Relaxed structures from a DFT study of Ru(C6H6)(chd) adsorbed on Ru(10-11)

They can include metastable forms and reference structures, such as a clean host or a free molecule. Learned potentials proposed many of the starting structures, and made any amorphous part.

A slab (C12H14Ru97), relaxed in rev-vdW-DF2 with the first 48 atoms held:
123
Lattice="12.7002 0 0 -2.2867 12.4927 0 0 0 27.5" pbc="T T F"
Ru -0.196 1.928 6
Ru 6.154 1.928 6
Ru 1.54 4.01 6
Ru 7.89 4.01 6
Ru 3.275 6.092 6
Ru 9.625 6.092 6
Ru -1.339 8.174 6
Ru 5.011 8.174 6
Ru 0.396 10.256 6
Ru 6.746 10.256 6
Ru 2.132 12.338 6
Ru 8.482 12.338 6
Ru 2.401 1.528 6.343
Ru 8.751 1.528 6.343
Ru 4.136 3.61 6.343
Ru 10.486 3.61 6.343
Ru -0.478 5.692 6.343
Ru 5.872 5.692 6.343
Ru 1.257 7.774 6.343
Ru 7.607 7.774 6.343
Ru 2.993 9.856 6.343
Ru 9.343 9.856 6.343
Ru -1.622 11.938 6.343
Ru 4.728 11.938 6.343
Ru 4.419 1.61 8.058
Ru 10.769 1.61 8.058
Ru -0.196 3.692 8.058
Ru 6.154 3.692 8.058
Ru 1.54 5.774 8.058
Ru 7.89 5.774 8.058
Ru 3.275 7.856 8.058
Ru 9.625 7.856 8.058
Ru -1.339 9.939 8.058
Ru 5.011 9.939 8.058
Ru 0.396 12.021 8.058
Ru 6.746 12.021 8.058
Ru 0.665 1.21 8.401
Ru 7.015 1.21 8.401
Ru 2.401 3.292 8.401
Ru 8.751 3.292 8.401
Ru 4.136 5.374 8.401
Ru 10.486 5.374 8.401
Ru -0.478 7.456 8.401
Ru 5.872 7.456 8.401
Ru 1.257 9.539 8.401
Ru 7.607 9.539 8.401
Ru 2.993 11.621 8.401
Ru 9.343 11.621 8.401
Ru 2.67 1.296 10.15
Ru 1.531 7.548 10.141
Ru 3.265 9.628 10.14
Ru 9.62 9.633 10.15
Ru 9.029 1.3 10.154
Ru 4.41 3.383 10.153
Ru 10.76 3.377 10.153
Ru -0.203 5.466 10.15
Ru 6.144 5.465 10.186
Ru 7.881 7.546 10.152
Ru -1.344 11.707 10.152
Ru 5 11.709 10.15
Ru 5.275 0.91 10.481
Ru 11.626 0.896 10.48
Ru 0.652 2.981 10.481
Ru 6.998 2.989 10.479
Ru 2.405 5.066 10.488
Ru 8.735 5.072 10.478
Ru 4.132 7.142 10.487
Ru 10.469 7.141 10.481
Ru -0.48 9.223 10.478
Ru 5.864 9.216 10.487
Ru 1.255 11.305 10.478
Ru 7.599 11.315 10.48
Ru 0.964 0.951 12.146
Ru 7.329 0.957 12.14
Ru 2.675 3.023 12.13
Ru 9.05 3.043 12.144
Ru 10.793 5.111 12.14
Ru -0.184 7.204 12.148
Ru 1.547 9.298 12.148
Ru 7.921 9.318 12.129
Ru 3.295 11.377 12.148
Ru 9.652 11.373 12.146
Ru 4.411 5.089 12.193
Ru 6.202 7.239 12.19
Ru 3.532 0.57 12.42
Ru 9.888 0.584 12.429
Ru 5.268 2.583 12.414
Ru 11.62 2.661 12.429
Ru 0.64 4.734 12.425
Ru 2.357 6.829 12.444
Ru 8.822 6.846 12.413
Ru 4.121 8.945 12.445
Ru 10.489 8.916 12.42
Ru -0.482 10.988 12.43
Ru 5.872 11.012 12.425
Ru 7.047 4.713 12.551
C 4.042 6.262 14.138
C 4.987 7.401 14.124
C 4.562 4.901 14.404
C 6.423 7.143 14.397
H 2.988 6.469 14.465
H 4.592 8.4 14.455
C 6.005 4.652 14.602
C 6.936 5.771 14.598
H 3.859 4.129 14.726
H 7.053 7.978 14.711
H 7.923 5.653 15.049
H 6.303 3.706 15.059
Ru 5.264 6.229 16.119
H 4.109 4.146 17.63
H 6.994 7.933 17.552
H 4.521 8.444 17.741
C 4.731 5.029 17.818
H 2.963 6.396 17.784
C 6.311 7.105 17.775
C 4.914 7.429 17.835
C 4.048 6.291 17.859
H 6.487 3.895 18.3
H 7.886 5.738 18.281
C 5.959 4.785 18.677
C 6.888 6.013 18.658
H 5.646 4.539 19.708
H 7.047 6.408 19.678

A slab (C12H14Ru97), relaxed in rev-vdW-DF2 with the first 48 atoms held:
123
Lattice="12.7002 0 0 -2.2867 12.4927 0 0 0 27.5" pbc="T T F"
Ru -0.196 1.928 6
Ru 6.154 1.928 6
Ru 1.54 4.01 6
Ru 7.89 4.01 6
Ru 3.275 6.092 6
Ru 9.625 6.092 6
Ru -1.339 8.174 6
Ru 5.011 8.174 6
Ru 0.396 10.256 6
Ru 6.746 10.256 6
Ru 2.132 12.338 6
Ru 8.482 12.338 6
Ru 2.401 1.528 6.343
Ru 8.751 1.528 6.343
Ru 4.136 3.61 6.343
Ru 10.486 3.61 6.343
Ru -0.478 5.692 6.343
Ru 5.872 5.692 6.343
Ru 1.257 7.774 6.343
Ru 7.607 7.774 6.343
Ru 2.993 9.856 6.343
Ru 9.343 9.856 6.343
Ru -1.622 11.938 6.343
Ru 4.728 11.938 6.343
Ru 4.419 1.61 8.058
Ru 10.769 1.61 8.058
Ru -0.196 3.692 8.058
Ru 6.154 3.692 8.058
Ru 1.54 5.774 8.058
Ru 7.89 5.774 8.058
Ru 3.275 7.856 8.058
Ru 9.625 7.856 8.058
Ru -1.339 9.939 8.058
Ru 5.011 9.939 8.058
Ru 0.396 12.021 8.058
Ru 6.746 12.021 8.058
Ru 0.665 1.21 8.401
Ru 7.015 1.21 8.401
Ru 2.401 3.292 8.401
Ru 8.751 3.292 8.401
Ru 4.136 5.374 8.401
Ru 10.486 5.374 8.401
Ru -0.478 7.456 8.401
Ru 5.872 7.456 8.401
Ru 1.257 9.539 8.401
Ru 7.607 9.539 8.401
Ru 2.993 11.621 8.401
Ru 9.343 11.621 8.401
Ru 2.674 1.304 10.147
Ru 4.41 3.381 10.147
Ru 10.759 3.385 10.146
Ru -0.2 5.465 10.149
Ru 6.142 5.462 10.148
Ru 1.53 7.542 10.149
Ru 3.264 9.632 10.146
Ru 9.624 9.623 10.148
Ru 9.02 1.291 10.165
Ru 7.884 7.543 10.155
Ru -1.345 11.709 10.155
Ru 5.015 11.709 10.17
Ru 5.298 0.892 10.497
Ru 11.61 0.903 10.486
Ru 0.656 2.979 10.478
Ru 7.015 2.957 10.492
Ru 2.392 5.064 10.475
Ru 8.745 5.065 10.478
Ru 4.13 7.15 10.479
Ru 10.481 7.143 10.479
Ru -0.484 9.226 10.479
Ru 5.861 9.236 10.485
Ru 1.248 11.31 10.478
Ru 7.603 11.318 10.48
Ru 0.961 0.957 12.146
Ru 2.692 3.046 12.144
Ru 9.065 3.085 12.128
Ru 4.431 5.133 12.143
Ru 10.789 5.136 12.142
Ru -0.18 7.207 12.145
Ru 6.176 7.209 12.145
Ru 1.547 9.284 12.141
Ru 7.927 9.269 12.129
Ru 3.246 11.352 12.135
Ru 9.666 11.359 12.13
Ru 7.311 0.974 12.211
Ru 3.526 0.594 12.421
Ru 5.251 2.688 12.412
Ru 11.65 2.703 12.411
Ru 0.658 4.75 12.425
Ru 7 4.752 12.419
Ru 2.386 6.825 12.424
Ru 8.744 6.821 12.431
Ru 4.095 8.87 12.407
Ru 10.485 8.906 12.428
Ru -0.48 10.995 12.432
Ru 9.976 0.591 12.525
Ru 5.875 10.873 12.528
C 7.633 1.154 14.444
C 9.117 1.122 14.547
C 5.272 11.124 14.627
C 6.742 11.094 14.628
C 7.533 12.332 14.628
H 7.148 2.102 14.697
C 4.612 12.419 14.753
H 9.625 2.038 14.851
H 7.248 10.171 14.917
H 3.525 12.46 14.866
H 4.728 10.241 14.968
H 8.569 12.29 14.97
Ru 6.006 12.485 16.356
H 8.422 2.492 17.67
C 8.499 1.431 17.932
H 6.611 10.236 17.941
H 6.283 1.18 17.969
C 7.265 0.712 18.066
H 4.244 11.126 18.133
C 6.473 11.314 18.08
C 5.116 11.784 18.15
H 10.606 1.505 18.331
H 8.548 11.7 18.465
C 9.705 1.053 18.774
C 7.57 12.013 18.862
H 9.604 1.499 19.781
H 7.545 11.673 19.914

A slab (C12H14Ru97), relaxed in rev-vdW-DF2 with the first 48 atoms held:
123
Lattice="12.7002 0 0 -2.2867 12.4927 0 0 0 27.5" pbc="T T F"
Ru -0.196 1.928 6
Ru 6.154 1.928 6
Ru 1.54 4.01 6
Ru 7.89 4.01 6
Ru 3.275 6.092 6
Ru 9.625 6.092 6
Ru -1.339 8.174 6
Ru 5.011 8.174 6
Ru 0.396 10.256 6
Ru 6.746 10.256 6
Ru 2.132 12.338 6
Ru 8.482 12.338 6
Ru 2.401 1.528 6.343
Ru 8.751 1.528 6.343
Ru 4.136 3.61 6.343
Ru 10.486 3.61 6.343
Ru -0.478 5.692 6.343
Ru 5.872 5.692 6.343
Ru 1.257 7.774 6.343
Ru 7.607 7.774 6.343
Ru 2.993 9.856 6.343
Ru 9.343 9.856 6.343
Ru -1.622 11.938 6.343
Ru 4.728 11.938 6.343
Ru 4.419 1.61 8.058
Ru 10.769 1.61 8.058
Ru -0.196 3.692 8.058
Ru 6.154 3.692 8.058
Ru 1.54 5.774 8.058
Ru 7.89 5.774 8.058
Ru 3.275 7.856 8.058
Ru 9.625 7.856 8.058
Ru -1.339 9.939 8.058
Ru 5.011 9.939 8.058
Ru 0.396 12.021 8.058
Ru 6.746 12.021 8.058
Ru 0.665 1.21 8.401
Ru 7.015 1.21 8.401
Ru 2.401 3.292 8.401
Ru 8.751 3.292 8.401
Ru 4.136 5.374 8.401
Ru 10.486 5.374 8.401
Ru -0.478 7.456 8.401
Ru 5.872 7.456 8.401
Ru 1.257 9.539 8.401
Ru 7.607 9.539 8.401
Ru 2.993 11.621 8.401
Ru 9.343 11.621 8.401
Ru 2.673 1.296 10.15
Ru 9.031 1.3 10.149
Ru 10.761 3.375 10.149
Ru -0.204 5.461 10.142
Ru 1.53 7.55 10.147
Ru 3.263 9.628 10.148
Ru 9.62 9.63 10.15
Ru -1.345 11.707 10.149
Ru 5.005 11.71 10.142
Ru 4.412 3.378 10.156
Ru 6.148 5.462 10.154
Ru 7.885 7.544 10.157
Ru 5.274 0.898 10.481
Ru 11.624 0.897 10.476
Ru 0.661 2.978 10.478
Ru 7.01 2.979 10.479
Ru 2.39 5.071 10.484
Ru 8.745 5.061 10.479
Ru 10.48 7.143 10.481
Ru 4.117 7.155 10.505
Ru -0.461 9.22 10.495
Ru 5.855 9.228 10.484
Ru 1.262 11.285 10.495
Ru 7.603 11.306 10.478
Ru 0.964 0.965 12.144
Ru 7.32 0.97 12.139
Ru 2.705 3.038 12.145
Ru 9.054 3.04 12.145
Ru 4.453 5.104 12.135
Ru 10.778 5.117 12.139
Ru -0.218 7.18 12.132
Ru 6.195 7.193 12.135
Ru 7.912 9.285 12.145
Ru 3.312 11.415 12.132
Ru 9.638 11.371 12.144
Ru 1.57 9.28 12.195
Ru 3.531 0.581 12.424
Ru 9.888 0.584 12.424
Ru 5.274 2.656 12.432
Ru 11.62 2.66 12.424
Ru 0.626 4.707 12.408
Ru 7.016 4.738 12.428
Ru 8.751 6.826 12.432
Ru 10.477 8.915 12.424
Ru -0.501 11.004 12.417
Ru 5.896 11.03 12.408
Ru 2.393 6.734 12.527
Ru 4.222 8.926 12.53
C 1.955 8.966 14.379
C 1.725 7.51 14.517
C 3.351 9.438 14.523
C 2.846 6.566 14.705
C 4.469 8.489 14.706
H 1.15 9.643 14.7
H 0.711 7.174 14.75
H 3.511 10.492 14.761
H 2.619 5.549 15.032
H 5.433 8.882 15.035
C 4.147 7.115 15.05
H 4.96 6.428 15.306
Ru 2.911 8.152 16.389
H 0.967 6.642 17.787
H 4.061 10.314 17.815
C 1.664 7.462 17.989
C 3.37 9.486 18.005
H 0.14 8.968 18.109
H 1.631 10.737 18.139
C 3.029 7.104 18.227
C 3.953 8.199 18.234
H 3.382 6.071 18.253
H 5.031 8.025 18.266
C 1.058 8.688 18.649
C 2.056 9.868 18.663
H 0.74 8.43 19.676
H 2.252 10.203 19.699

A slab (C12H14Ru97), relaxed in rev-vdW-DF2 with the first 48 atoms held:
123
Lattice="12.7002 0 0 -2.2867 12.4927 0 0 0 27.5" pbc="T T F"
Ru -0.196 1.928 6
Ru 6.154 1.928 6
Ru 1.54 4.01 6
Ru 7.89 4.01 6
Ru 3.275 6.092 6
Ru 9.625 6.092 6
Ru -1.339 8.174 6
Ru 5.011 8.174 6
Ru 0.396 10.256 6
Ru 6.746 10.256 6
Ru 2.132 12.338 6
Ru 8.482 12.338 6
Ru 2.401 1.528 6.343
Ru 8.751 1.528 6.343
Ru 4.136 3.61 6.343
Ru 10.486 3.61 6.343
Ru -0.478 5.692 6.343
Ru 5.872 5.692 6.343
Ru 1.257 7.774 6.343
Ru 7.607 7.774 6.343
Ru 2.993 9.856 6.343
Ru 9.343 9.856 6.343
Ru -1.622 11.938 6.343
Ru 4.728 11.938 6.343
Ru 4.419 1.61 8.058
Ru 10.769 1.61 8.058
Ru -0.196 3.692 8.058
Ru 6.154 3.692 8.058
Ru 1.54 5.774 8.058
Ru 7.89 5.774 8.058
Ru 3.275 7.856 8.058
Ru 9.625 7.856 8.058
Ru -1.339 9.939 8.058
Ru 5.011 9.939 8.058
Ru 0.396 12.021 8.058
Ru 6.746 12.021 8.058
Ru 0.665 1.21 8.401
Ru 7.015 1.21 8.401
Ru 2.401 3.292 8.401
Ru 8.751 3.292 8.401
Ru 4.136 5.374 8.401
Ru 10.486 5.374 8.401
Ru -0.478 7.456 8.401
Ru 5.872 7.456 8.401
Ru 1.257 9.539 8.401
Ru 7.607 9.539 8.401
Ru 2.993 11.621 8.401
Ru 9.343 11.621 8.401
Ru 2.676 1.301 10.144
Ru 9.025 1.299 10.147
Ru 4.416 3.383 10.148
Ru 10.758 3.38 10.149
Ru 6.145 5.458 10.148
Ru 7.881 7.544 10.143
Ru 5.005 11.713 10.149
Ru -0.204 5.462 10.156
Ru 1.533 7.545 10.152
Ru 3.269 9.628 10.156
Ru 9.613 9.63 10.154
Ru -1.352 11.713 10.153
Ru 5.271 0.895 10.477
Ru 11.632 0.883 10.491
Ru 0.659 2.979 10.484
Ru 7.009 2.98 10.475
Ru 2.394 5.062 10.479
Ru 8.746 5.064 10.477
Ru 4.13 7.144 10.479
Ru 10.476 7.156 10.486
Ru -0.5 9.241 10.506
Ru 5.865 9.226 10.482
Ru 1.238 11.31 10.486
Ru 7.62 11.302 10.492
Ru 0.986 1.005 12.139
Ru 7.308 0.962 12.144
Ru 9.047 3.05 12.144
Ru 2.707 3.053 12.14
Ru 4.438 5.123 12.145
Ru 10.79 5.125 12.146
Ru -0.161 7.185 12.135
Ru 6.162 7.2 12.139
Ru 1.584 9.275 12.135
Ru 7.868 9.259 12.135
Ru 3.295 11.366 12.146
Ru 9.63 11.373 12.174
Ru 3.571 0.619 12.409
Ru 9.865 0.599 12.414
Ru 5.275 2.668 12.424
Ru 11.613 2.668 12.423
Ru 0.659 4.74 12.433
Ru 7.004 4.743 12.424
Ru 2.4 6.822 12.428
Ru 8.711 6.788 12.41
Ru 4.136 8.909 12.433
Ru 5.86 10.998 12.424
Ru 10.488 8.827 12.53
Ru -0.406 10.999 12.513
C 9.893 11.115 14.387
C 9.731 9.656 14.486
C -1.451 11.668 14.472
H 9.043 11.761 14.644
H 0.943 0.249 14.661
H 8.737 9.267 14.723
C 10.896 8.804 14.776
C -0.303 10.803 14.774
C -0.493 9.388 14.968
H 10.738 7.772 15.09
H 0.645 11.253 15.071
H 0.366 8.743 15.158
Ru -1.805 10.379 16.393
H -0.191 12.228 17.785
H 10.211 8.079 17.85
C -0.728 11.303 18.024
C 10.711 9.032 18.058
C 9.857 10.173 18.235
C 10.559 11.422 18.22
H 10.031 12.379 18.218
H 1.053 10.134 18.261
H 8.767 10.119 18.27
H -0.074 8.115 18.37
C -0.679 8.921 18.814
C 0.082 10.258 18.766
H 0.311 10.625 19.784
H -0.881 8.615 19.857
